Relaxed point defects in MgZrO3 (R3c)

Each is one defect in a periodic cell, named by the atoms that it adds and removes. Nearby atoms may have rearranged, and its site needn't be the most stable one. Unless it was free, the lattice is the bulk crystal's, which may come from another functional.

One Mg vacancy (Mg15O48Zr16), relaxed in r2SCAN:
79
Lattice="5.288 9.1591 0 0 -18.3181 0 0 6.106 -9.491" pbc="T T T"
Mg 2.616 -7.669 -9.49
Mg 5.286 6.141 -9.476
Zr 5.24 12.236 -8.987
Zr 0.023 -6.087 -8.866
Zr 2.76 -1.597 -8.877
Zr 2.577 7.632 -8.766
O 1.146 4.883 -8.382
O 1.08 -7.597 -7.984
O 3.493 -6.255 -7.972
O 0.809 -4.438 -7.976
O 0.856 -1.662 -7.994
O 3.422 0.143 -7.976
O 1.036 1.593 -8.004
O 3.486 2.902 -7.993
O 3.763 6.178 -7.955
O 3.424 9.278 -7.955
O 3.66 -3.084 -7.889
O 0.831 -10.666 -7.817
Mg 0.028 0.015 -7.152
Mg 2.653 -4.602 -7.095
Mg 5.264 0.119 -7.073
Mg 2.78 4.606 -7.123
Zr 5.247 -2.919 -6.553
Zr 2.665 -7.629 -6.457
Zr 0.049 -3 -6.487
Zr 2.609 1.541 -6.51
O 1.833 3.247 -5.693
O 1.826 5.965 -5.685
O 1.574 -9.086 -5.552
O 1.863 -5.956 -5.612
O 4.284 -4.542 -5.645
O 1.853 -3.187 -5.561
O 4.464 -1.375 -5.554
O 1.59 0.03 -5.601
O 4.441 1.384 -5.583
O 4.266 4.62 -5.637
O 4.506 7.8 -5.604
O 4.499 10.552 -5.603
Mg 0.006 -15.228 -4.773
Mg 2.625 -10.669 -4.772
Mg 5.278 3.077 -4.752
Mg 2.61 -1.498 -4.717
Zr 2.619 4.63 -4.167
Zr 2.656 -4.581 -4.115
Zr 5.261 -0.001 -4.06
Zr 5.266 9.174 -4.093
O 0.818 -13.902 -3.253
O 1.028 -10.688 -3.253
O 3.703 -6.101 -3.283
O 3.704 3.133 -3.284
O 3.418 6.269 -3.311
O 3.426 -9.294 -3.249
O 0.762 -7.497 -3.221
O 0.82 -4.754 -3.237
O 3.434 -2.917 -3.188
O 1.056 -1.488 -3.202
O 0.821 1.654 -3.227
O 3.394 -0.13 -3.148
Mg 2.69 1.661 -2.495
Mg 5.265 6.086 -2.458
Mg 0.026 -12.238 -2.373
Mg 2.626 -7.614 -2.379
Zr 2.651 -10.673 -1.74
Zr 5.258 -6.134 -1.733
Zr 2.644 -1.621 -1.71
Zr 5.283 3.017 -1.714
O 4.436 7.292 -0.973
O 1.601 -12.23 -0.89
O 1.841 -9.027 -0.863
O 4.119 -7.514 -0.937
O 1.777 -6.261 -0.853
O 4.509 -4.442 -0.871
O 1.599 -3.151 -0.938
O 4.487 -1.665 -0.862
O 4.121 1.474 -0.906
O 1.821 2.765 -0.857
O 4.474 4.652 -0.822
O 1.675 -0.497 -0.071
Mg 2.644 -4.626 0
